Relaxed structures: I41/amd ZrSiO4(100) on Fm-3m GeTe(110)

2 cells of ZrSiO4(100) on 3 of GeTe(110), with [001] along [001]; the film is strained by −0.8% and −4.5% in the plane and +1.3% along its normal. The learned potential PET-MAD placed the film on the substrate, for up to three pairs of terminations. DFT then relaxed up to 6 Å on each side of the interface, with the rest of the substrate held and the rest of the film rigid, and the same atoms of each slab alone.

The interface (33 Ge, 96 O, 24 Si, 33 Te and 24 Zr atoms), relaxed in r2SCAN+rVV10:
210
Lattice="0 5.9447 0 -12.6107 0 0 0 0 56" pbc="T T F"
Te -12.608 2.885 6.985
Te -8.405 2.885 6.985
Te -4.201 2.885 6.985
Ge -12.607 0.172 7.278
Ge -8.404 0.172 7.278
Ge -4.2 0.172 7.278
Ge -10.505 3.04 8.872
Ge -6.302 3.04 8.872
Ge -2.098 3.04 8.872
Te -10.506 5.878 9.114
Te -6.303 5.878 9.114
Te -2.099 5.878 9.114
Te -8.407 2.919 11.315
Te -4.204 2.919 11.315
Te 0 2.919 11.315
Ge -12.609 0.193 11.398
Ge -8.405 0.193 11.398
Ge -4.202 0.193 11.398
Te -10.509 0 13.351
Te -6.305 0 13.351
Te -2.102 0 13.351
Ge -10.509 2.972 13.351
Ge -6.305 2.972 13.351
Ge -2.102 2.972 13.351
Ge -8.407 0 15.453
Ge -4.204 0 15.453
Ge 0 0 15.453
Te -8.407 2.972 15.453
Te -4.204 2.972 15.453
Te 0 2.972 15.453
Te -10.509 0 17.554
Te -6.305 0 17.554
Te -2.102 0 17.554
Ge -10.509 2.972 17.554
Ge -6.305 2.972 17.554
Ge -2.102 2.972 17.554
Ge -8.407 0 19.656
Ge -4.204 0 19.656
Ge 0 0 19.656
Te -8.407 2.972 19.656
Te -4.204 2.972 19.656
Te 0 2.972 19.656
Te -10.509 0 21.758
Te -6.305 0 21.758
Te -2.102 0 21.758
Ge -10.509 2.972 21.758
Ge -6.305 2.972 21.758
Ge -2.102 2.972 21.758
Ge -12.555 5.771 23.793
Ge -4.253 5.806 23.772
Te -12.565 2.976 23.872
Te -8.408 2.984 23.851
Te -4.243 2.978 23.867
Ge -8.402 5.814 23.856
Te -10.432 0.003 25.924
Te -6.386 0.005 25.932
Te -2.098 0.004 26.016
Ge -10.502 2.808 25.993
Ge -6.299 2.835 25.965
Ge -2.091 2.867 26.125
Ge -12.609 0.042 27.923
Ge -4.204 5.703 27.909
Te -4.155 2.934 28.032
Te -0.048 2.994 28.06
Ge -8.409 5.843 28.094
Te -8.387 2.991 28.278
O -6.947 0.339 29.927
O -0.575 0.314 29.91
O -9.889 5.488 29.927
O -3.629 5.504 29.914
O -11.129 1.768 30.937
O -5.694 4.067 30.943
Si -9.986 0.627 31.111
Si -3.678 0.643 31.101
O -4.861 1.741 31.089
O -2.516 1.767 31.087
Zr -6.864 2.176 31.144
Zr -0.513 2.188 31.134
Zr -3.699 3.643 31.135
Zr -9.958 3.659 31.142
O -11.962 4.09 31.116
O -1.696 4.064 31.101
Si -6.838 5.207 31.116
Si -0.534 5.186 31.11
O -8.826 1.728 31.345
O -7.997 4.108 31.366
O -6.715 0.257 32.381
O -0.517 0.267 32.357
O -10.103 5.584 32.383
O -3.697 5.572 32.357
O -6.776 2.574 33.233
O -0.5 2.588 33.219
O -3.711 3.242 33.217
O -10.042 3.258 33.232
O -8.808 1.129 34.432
O -2.499 1.13 34.435
O -8.011 4.705 34.433
O -1.71 4.703 34.434
Zr -6.828 0.658 34.462
Zr -0.524 0.656 34.468
O -11.164 1.125 34.491
O -4.847 1.114 34.499
Si -9.989 2.221 34.459
Si -3.683 2.219 34.462
Si -6.831 3.612 34.459
Si -0.526 3.613 34.461
O -11.973 4.719 34.496
O -5.656 4.708 34.49
Zr -9.991 5.175 34.461
Zr -3.685 5.178 34.467
O -6.838 2.594 35.699
O -0.533 2.594 35.699
O -9.979 3.24 35.698
O -3.674 3.24 35.698
O -6.835 0.268 36.568
O -0.529 0.268 36.568
O -9.986 5.564 36.568
O -3.68 5.564 36.568
Si -9.985 0.642 37.806
Si -3.679 0.642 37.806
O -11.158 1.74 37.804
O -8.811 1.742 37.808
O -4.852 1.74 37.804
O -2.505 1.742 37.808
Zr -6.832 2.196 37.807
Zr -0.527 2.196 37.807
Zr -9.988 3.635 37.807
Zr -3.682 3.635 37.807
O -11.967 4.094 37.802
O -8.008 4.09 37.81
O -5.662 4.094 37.802
O -1.703 4.09 37.81
Si -6.835 5.19 37.806
Si -0.53 5.19 37.806
O -6.827 0.268 39.044
O -0.521 0.268 39.044
O -9.991 5.566 39.045
O -3.686 5.566 39.045
O -6.833 2.592 39.914
O -0.528 2.592 39.914
O -9.987 3.24 39.913
O -3.682 3.24 39.913
O -8.814 1.122 41.148
O -2.509 1.122 41.148
O -8.005 4.712 41.15
O -1.7 4.712 41.15
Zr -6.835 0.663 41.153
Zr -0.53 0.663 41.153
O -11.161 1.117 41.156
O -4.856 1.117 41.156
Si -9.988 2.218 41.152
Si -3.682 2.218 41.152
Si -6.832 3.615 41.152
Si -0.526 3.615 41.152
O -11.963 4.714 41.154
O -5.658 4.714 41.154
Zr -9.985 5.168 41.153
Zr -3.679 5.168 41.153
O -6.838 2.594 42.391
O -0.533 2.594 42.391
O -9.979 3.24 42.39
O -3.674 3.24 42.39
O -6.835 0.268 43.259
O -0.529 0.268 43.259
O -9.986 5.564 43.26
O -3.68 5.564 43.26
Si -9.987 0.638 44.492
Si -3.682 0.638 44.492
O -11.164 1.73 44.488
O -8.808 1.729 44.494
O -4.859 1.73 44.488
O -2.503 1.729 44.494
Zr -6.833 2.217 44.508
Zr -0.528 2.217 44.508
Zr -9.986 3.615 44.506
Zr -3.681 3.615 44.506
O -11.961 4.103 44.488
O -8.012 4.104 44.498
O -5.656 4.103 44.488
O -1.707 4.104 44.498
Si -6.833 5.195 44.491
Si -0.528 5.195 44.491
O -6.831 0.288 45.725
O -0.525 0.288 45.725
O -9.991 5.545 45.726
O -3.686 5.545 45.726
O -6.828 2.66 46.589
O -0.522 2.66 46.589
O -9.992 3.171 46.588
O -3.687 3.171 46.588
Zr -6.833 0.722 47.771
Zr -0.528 0.722 47.771
Zr -9.987 5.103 47.769
Zr -3.682 5.103 47.769
O -11.133 1.082 47.975
O -8.84 1.083 47.961
O -4.828 1.082 47.975
O -2.534 1.083 47.961
Si -9.986 2.247 47.955
Si -3.681 2.247 47.955
Si -6.835 3.582 47.959
Si -0.53 3.582 47.959
O -11.994 4.748 47.978
O -7.981 4.748 47.967
O -5.688 4.748 47.978
O -1.676 4.748 47.967
O -6.838 2.41 49.03
O -0.532 2.41 49.03
O -9.984 3.418 49.029
O -3.678 3.418 49.029

The strained slab of I41/amd ZrSiO4(100) alone (96 O, 24 Si and 24 Zr atoms), relaxed in r2SCAN+rVV10:
144
Lattice="0 5.9447 0 -12.6107 0 0 0 0 33.6" pbc="T T F"
O -6.833 0.443 7.253
O -0.527 0.443 7.253
O -9.981 5.371 7.252
O -3.676 5.371 7.252
Si -9.983 0.605 8.322
Si -3.678 0.605 8.322
O -11.128 1.771 8.302
O -8.838 1.771 8.312
O -4.823 1.771 8.302
O -2.533 1.771 8.311
O -11.991 4.044 8.304
O -7.976 4.044 8.313
O -5.686 4.044 8.303
O -1.671 4.044 8.312
Si -6.831 5.21 8.322
Si -0.525 5.21 8.322
Zr -6.83 2.128 8.506
Zr -0.525 2.128 8.506
Zr -9.984 3.686 8.506
Zr -3.679 3.686 8.506
O -6.827 0.187 9.689
O -0.521 0.187 9.689
O -9.988 5.628 9.689
O -3.682 5.628 9.689
O -6.827 2.561 10.553
O -0.522 2.561 10.553
O -9.987 3.254 10.552
O -3.681 3.254 10.552
Zr -6.83 0.632 11.776
Zr -0.525 0.632 11.776
O -11.163 1.123 11.79
O -8.804 1.122 11.781
O -4.858 1.123 11.79
O -2.498 1.122 11.781
Si -9.983 2.214 11.787
Si -3.677 2.214 11.787
Si -6.831 3.601 11.787
Si -0.526 3.601 11.787
O -11.956 4.693 11.79
O -8.01 4.694 11.781
O -5.651 4.693 11.79
O -1.705 4.694 11.781
Zr -9.983 5.184 11.776
Zr -3.678 5.184 11.776
O -6.836 2.585 13.02
O -0.531 2.585 13.02
O -9.977 3.232 13.019
O -3.672 3.232 13.019
O -6.832 0.26 13.889
O -0.527 0.26 13.889
O -9.983 5.556 13.889
O -3.678 5.556 13.889
Si -9.982 0.634 15.127
Si -3.677 0.634 15.127
O -11.155 1.732 15.125
O -8.808 1.733 15.129
O -4.85 1.732 15.125
O -2.503 1.733 15.129
Zr -6.83 2.188 15.128
Zr -0.524 2.188 15.128
Zr -9.985 3.627 15.128
Zr -3.68 3.627 15.128
O -11.964 4.086 15.123
O -8.006 4.081 15.132
O -5.659 4.086 15.123
O -1.701 4.081 15.132
Si -6.832 5.182 15.127
Si -0.527 5.182 15.127
O -6.824 0.259 16.365
O -0.519 0.259 16.365
O -9.989 5.557 16.366
O -3.683 5.557 16.366
O -6.83 2.583 17.235
O -0.525 2.583 17.235
O -9.985 3.232 17.235
O -3.68 3.232 17.235
Zr -6.832 0.654 18.474
Zr -0.527 0.654 18.474
O -11.159 1.109 18.477
O -8.812 1.113 18.47
O -4.853 1.109 18.477
O -2.506 1.113 18.47
Si -9.985 2.21 18.473
Si -3.68 2.21 18.473
Si -6.829 3.606 18.473
Si -0.524 3.606 18.473
O -11.961 4.706 18.475
O -8.002 4.704 18.471
O -5.655 4.706 18.475
O -1.697 4.704 18.471
Zr -9.982 5.16 18.474
Zr -3.677 5.16 18.474
O -6.836 2.585 19.712
O -0.531 2.585 19.712
O -9.977 3.232 19.711
O -3.672 3.232 19.711
O -6.832 0.26 20.581
O -0.527 0.26 20.581
O -9.983 5.556 20.581
O -3.678 5.556 20.581
Si -9.984 0.629 21.813
Si -3.679 0.629 21.813
O -11.162 1.722 21.809
O -8.806 1.721 21.815
O -4.856 1.722 21.809
O -2.5 1.721 21.815
Zr -6.831 2.208 21.829
Zr -0.525 2.208 21.829
Zr -9.984 3.606 21.827
Zr -3.679 3.606 21.827
O -11.959 4.094 21.809
O -8.01 4.095 21.819
O -5.654 4.094 21.809
O -1.704 4.095 21.819
Si -6.831 5.186 21.812
Si -0.525 5.186 21.812
O -6.828 0.28 23.046
O -0.523 0.28 23.046
O -9.989 5.537 23.047
O -3.683 5.537 23.047
O -6.825 2.652 23.911
O -0.52 2.652 23.911
O -9.99 3.163 23.909
O -3.684 3.163 23.909
Zr -6.831 0.714 25.092
Zr -0.525 0.714 25.092
Zr -9.985 5.095 25.09
Zr -3.679 5.095 25.09
O -11.13 1.074 25.296
O -8.837 1.074 25.282
O -4.825 1.074 25.296
O -2.532 1.074 25.282
Si -9.984 2.238 25.276
Si -3.678 2.238 25.276
Si -6.832 3.573 25.279
Si -0.527 3.573 25.279
O -11.991 4.739 25.299
O -7.978 4.739 25.288
O -5.686 4.739 25.299
O -1.673 4.739 25.288
O -6.835 2.401 26.351
O -0.53 2.401 26.351
O -9.981 3.409 26.35
O -3.676 3.409 26.35
